Relaxed structures from a DFT study of O on N's site in a stack of orthorhombic Hf0.5Zr0.5O2 between TiN(111) electrodes with 5.6 more O per nm²

They can include metastable forms and reference structures, such as a clean host or a free molecule. Learned potentials proposed many of the starting structures, and made any amorphous part.

A periodic cell (Hf36N59O163Ti80Zr36), relaxed in r2SCAN:
374
Lattice="15.1531 0 0 0 10.5307 0 -0.4786 1.3889 25.1728" pbc="T T T"
Ti 1.73 2.499 0.03
Ti 7.705 2.514 0.019
Ti 4.681 2.567 0.021
Ti 9.2 5.101 0.037
Ti 6.167 5.2 -0.001
Ti 12.297 5.253 0.017
Ti 1.704 7.782 0.043
Ti 4.665 7.841 0.017
Ti 7.739 7.791 0.011
Ti 10.739 7.812 0.022
Ti 3.174 10.37 0.048
Ti 9.205 10.358 0.042
Ti 3.212 5.131 0.074
N 13.777 0.843 1.047
N 12.259 3.458 1.001
N 1.673 0.773 1.129
N 4.699 0.792 1.117
N 7.706 0.78 1.131
N 10.727 0.778 1.103
N 0.191 3.441 1.074
N 6.202 3.435 1.116
N 1.655 6.024 1.114
N 7.707 6.048 1.127
N 10.758 6.025 1.081
N 4.702 6.072 1.142
N 13.787 6.088 1.119
N 0.144 8.706 1.071
N 6.211 8.697 1.109
N 12.278 8.722 1.081
N 3.198 3.402 1.168
N 9.195 3.377 1.161
N 9.227 8.642 1.154
N 3.181 8.663 1.171
Ti 13.798 4.319 2.244
Ti 0.123 1.664 2.264
Ti 3.18 1.657 2.296
Ti 6.212 1.676 2.313
Ti 9.235 1.652 2.303
Ti 12.277 1.69 2.259
Ti 1.667 4.293 2.3
Ti 4.709 4.294 2.331
Ti 7.695 4.29 2.319
Ti 10.735 4.281 2.269
Ti 0.135 6.936 2.28
Ti 3.189 6.933 2.315
Ti 6.206 6.941 2.316
Ti 9.241 6.925 2.306
Ti 12.279 6.947 2.307
Ti 1.674 9.573 2.309
Ti 4.698 9.565 2.309
Ti 7.711 9.559 2.32
Ti 10.743 9.565 2.282
Ti 13.786 9.614 2.253
N 10.752 2.548 3.528
N 1.655 2.55 3.537
N 13.781 2.565 3.503
N 0.141 5.187 3.53
N 12.272 5.188 3.518
N 1.649 7.826 3.548
N 10.756 7.813 3.542
N 13.783 7.832 3.517
N 0.15 10.452 3.542
N 12.272 10.466 3.512
N 4.7 2.536 3.564
N 7.72 2.529 3.572
N 3.179 5.178 3.562
N 6.202 5.162 3.577
N 9.23 5.16 3.552
N 4.701 7.81 3.572
N 7.723 7.796 3.571
N 3.172 10.438 3.575
N 6.203 10.428 3.57
N 9.229 10.426 3.557
Ti 1.644 0.892 4.747
Ti 0.062 8.648 4.737
Ti 4.689 0.79 4.799
Ti 7.711 0.762 4.827
Ti 10.745 0.799 4.79
Ti 13.8 0.801 4.759
Ti 0.118 3.422 4.777
Ti 3.19 3.428 4.805
Ti 6.227 3.377 4.845
Ti 9.242 3.424 4.786
Ti 12.271 3.447 4.752
Ti 7.706 6.029 4.829
Ti 1.65 6.09 4.784
Ti 4.693 6.055 4.802
Ti 10.742 6.054 4.793
Ti 13.803 6.069 4.779
Ti 3.247 8.642 4.759
Ti 9.237 8.675 4.778
Ti 12.277 8.718 4.77
Ti 6.23 8.653 4.856
N 3.167 1.698 5.916
N 12.268 1.71 5.937
N 10.751 4.329 5.936
N 3.182 6.956 5.933
N 10.755 9.603 5.942
N 6.2 1.633 6.03
N 9.248 1.65 5.973
N 0.15 1.701 5.955
N 7.729 4.248 6.045
N 1.645 4.321 5.967
N 4.685 4.268 6.012
N 13.771 4.308 5.981
N 6.197 6.896 6.03
N 9.249 6.914 5.976
N 0.146 6.959 5.958
N 12.275 6.967 5.951
N 4.678 9.534 5.993
N 7.736 9.516 6.046
O 1.655 9.6 6.004
N 13.778 9.573 5.953
Ti 1.708 2.55 7.044
Ti 10.759 2.604 7.034
Ti 12.216 5.211 7.031
Ti 10.766 7.87 7.035
Ti 12.261 10.49 7.037
Ti 7.751 2.45 7.113
Ti 4.633 2.482 7.111
Ti 13.782 2.527 7.061
Ti 6.189 5.139 7.096
Ti 0.146 5.232 7.053
Ti 9.262 5.177 7.089
Ti 3.144 5.257 7.055
Ti 7.748 7.716 7.113
Ti 1.694 7.766 7.068
Ti 4.649 7.784 7.098
Ti 13.79 7.828 7.058
Ti 6.174 10.402 7.107
Ti 9.263 10.444 7.088
Ti 0.075 10.517 7.072
Ti 3.224 10.558 7.079
O 1.622 0.843 8.33
O 10.754 0.862 8.265
O 3.173 3.493 8.28
O 12.3 3.498 8.319
O 10.75 6.145 8.281
O 3.153 8.777 8.262
O 12.305 8.771 8.301
O 1.644 6.1 8.355
O 7.568 0.626 8.528
O 4.557 0.651 8.539
O 13.944 0.818 8.524
O 6.378 3.239 8.534
O 9.369 3.268 8.529
O -0.047 3.433 8.526
O 4.551 5.91 8.531
O 7.548 5.884 8.517
O 13.979 6.076 8.54
O 6.37 8.52 8.538
O 9.364 8.526 8.517
O -0.047 8.709 8.539
Hf 0.473 1.786 9.787
Hf 13.461 4.409 9.774
Hf 0.457 7.042 9.796
Hf 13.459 9.663 9.771
Hf 5.881 1.565 9.89
Hf 8.032 4.183 9.87
Hf 5.862 6.819 9.887
Hf 8.017 9.457 9.851
Hf 10.614 1.944 9.996
Hf 3.295 4.585 10.013
Hf 10.58 7.19 10.025
Hf 3.299 9.842 10.016
O 1.839 3.181 10.646
O 12.077 5.783 10.611
O 1.84 8.445 10.648
O 12.088 11.073 10.623
O 9.246 5.74 10.719
O 4.599 3.136 10.774
O 4.607 8.411 10.78
O 12.018 8.517 10.819
O 9.308 11.063 10.753
O 1.913 0.636 10.869
O 12.022 3.248 10.85
O 6.653 5.196 10.9
O 1.897 5.898 10.877
O 7.213 7.836 10.945
O 6.706 10.489 10.947
O 7.211 2.597 10.957
O 14.513 3.184 11.138
O 14.575 11.071 11.125
O 14.559 5.817 11.16
O 14.505 8.438 11.153
O 9.435 8.63 11.19
O 4.443 0.665 11.257
O 9.483 3.291 11.254
O 4.428 5.94 11.256
Zr 13.046 1.905 12.141
Zr 3.076 2.114 12.088
Zr 10.858 4.687 12.085
Zr 3.075 7.379 12.095
Zr 10.854 10.007 12.056
Zr 0.894 4.553 12.179
Zr 13.039 7.194 12.159
Zr 0.903 9.821 12.169
O 10.663 6.805 12.265
Zr 8.443 1.683 12.414
Zr 5.471 4.331 12.416
Zr 8.457 7.013 12.415
Zr 5.457 9.617 12.44
O 1.652 3.061 13.44
O 11.826 3.192 13.399
O 12.4 5.63 13.374
O 2.126 5.847 13.441
O 7.081 5.766 13.416
O 1.645 8.332 13.445
O 6.895 8.393 13.441
O 11.902 8.532 13.416
O 12.296 10.975 13.415
O 2.108 11.107 13.447
O 6.871 3.122 13.465
O 7.025 11.022 13.459
O 4.317 2.66 13.692
O 4.332 7.933 13.692
O 9.606 10.532 13.664
O 9.662 5.197 13.765
O 14.197 2.434 13.881
O -0.192 5.057 13.937
O 14.198 7.691 13.886
O -0.239 10.351 13.885
O 9.217 2.567 14.077
O 4.713 5.238 14.089
O 9.207 7.861 14.124
O 4.683 10.511 14.111
Hf 10.911 1.593 14.613
Hf 10.935 6.864 14.565
Hf 0.718 1.561 14.707
Hf 5.82 1.634 14.742
Hf 3.029 4.236 14.657
Hf 8.103 4.244 14.723
Hf 13.255 4.176 14.666
Hf 0.723 6.825 14.706
Hf 5.848 6.888 14.721
Hf 3.014 9.499 14.671
Hf 8.096 9.531 14.729
Hf 13.251 9.482 14.686
O 12.195 5.599 15.849
O 11.857 2.954 15.9
O 11.847 8.224 15.898
O 12.192 10.855 15.922
O 1.749 2.948 15.96
O 6.788 2.995 16.01
O 2.101 5.583 15.974
O 7.134 5.626 15.968
O 1.754 8.209 15.97
O 6.796 8.265 15.995
O 2.083 10.846 15.984
O 7.127 10.9 15.987
O 9.833 6.347 16.335
O 9.817 1.065 16.364
O 4.123 3.7 16.398
O 4.12 8.969 16.408
O 14.249 8.95 16.438
O -0.299 1.03 16.452
O 4.778 1.12 16.516
O 9.148 3.73 16.467
O 14.229 3.678 16.453
O -0.282 6.305 16.455
O 4.788 6.388 16.487
O 9.141 9.025 16.485
Zr 8.196 1.947 17.248
Zr 13.198 1.924 17.216
Zr 10.833 4.592 17.156
Zr 8.223 7.206 17.243
Zr 13.209 7.21 17.182
Zr 10.818 9.846 17.22
Zr 3.11 1.955 17.286
Zr 0.728 4.564 17.261
Zr 5.749 4.589 17.269
Zr 3.125 7.213 17.275
Zr 0.724 9.834 17.296
Zr 5.75 9.848 17.267
O 12.193 5.855 18.411
O 11.828 3.22 18.459
O 7.134 5.906 18.525
O 11.852 8.484 18.464
O 12.184 11.126 18.524
O 7.14 11.157 18.535
O 1.758 3.263 18.575
O 6.81 3.275 18.582
O 2.082 5.887 18.565
O 1.776 8.527 18.585
O 6.797 8.533 18.586
O 2.07 11.166 18.584
O 14.254 2.531 18.932
O 9.78 5.199 18.863
O 14.253 7.839 18.926
O 9.198 2.548 18.978
O 4.15 2.59 19.02
O -0.316 5.192 18.973
O 4.712 5.206 18.988
O 9.213 7.83 18.959
O 4.163 7.852 19.009
O -0.31 10.448 19.027
O 4.72 10.472 18.997
O 9.791 10.451 18.957
Hf 13.159 4.267 19.697
Hf 10.893 6.9 19.718
Hf 0.699 1.669 19.823
Hf 5.814 1.669 19.775
Hf 10.844 1.659 19.77
Hf 3.088 4.296 19.843
Hf 8.211 4.305 19.792
Hf 0.693 6.923 19.773
Hf 5.818 6.931 19.782
Hf 3.129 9.547 19.845
Hf 8.174 9.54 19.804
Hf 13.165 9.521 19.761
O 12.162 5.592 20.923
O 11.842 2.97 21.035
O 11.816 8.245 21.024
O 7.098 5.573 21.076
O 7.105 10.848 21.08
O 12.195 10.92 21.13
O 1.702 2.974 21.167
O 6.763 2.976 21.185
O 2.064 5.62 21.163
O 1.682 8.246 21.182
O 6.8 8.209 21.206
O 2.117 10.869 21.172
O 14.211 3.629 21.339
O 9.698 6.237 21.274
O 9.226 3.611 21.435
O -0.354 6.338 21.408
O 4.719 6.281 21.411
O 14.161 8.959 21.422
O 9.726 11.512 21.393
O 4.746 11.555 21.425
O 4.119 3.641 21.543
O 9.216 8.875 21.47
O -0.313 11.54 21.52
O 4.13 8.873 21.55
Zr 8.193 1.919 22.241
Zr 10.816 9.807 22.226
Zr 3.147 1.921 22.268
Zr 13.271 2.055 22.342
Zr 10.84 4.669 22.29
Zr 3.126 7.102 22.317
Zr 8.222 7.081 22.29
Zr 0.6 9.792 22.267
Zr 0.458 4.691 22.366
Zr 5.689 4.677 22.391
Zr 5.687 9.918 22.396
Zr 13.263 7.246 22.518
O 11.703 6.247 23.309
O 14.06 5.468 23.614
O 11.831 3.184 23.728
O 11.843 8.766 23.718
O -0.297 3.005 23.818
O 9.547 5.31 23.784
O 7.009 5.825 23.751
O -0.262 8.386 23.812
O 7.169 11.007 23.777
O 5.72 3.189 23.902
O 1.455 5.693 23.906
O 4.217 5.703 23.861
O 5.715 8.47 23.926
O 1.221 10.9 23.927
O 4.219 10.949 23.863
O 13.316 11.147 23.883
O 8.655 2.848 23.991
O 2.729 2.964 23.979
O 8.718 8.189 23.976
O 2.714 8.269 23.971
O 10.22 10.889 23.958
Ti 13.384 3.99 25.086
Ti -0.356 6.616 25.108
Ti 13.297 9.207 25.108
Ti -0.295 11.875 25.143
Ti 11.768 11.873 25.148
Ti 10.179 3.905 25.165
Ti 5.717 11.846 25.163
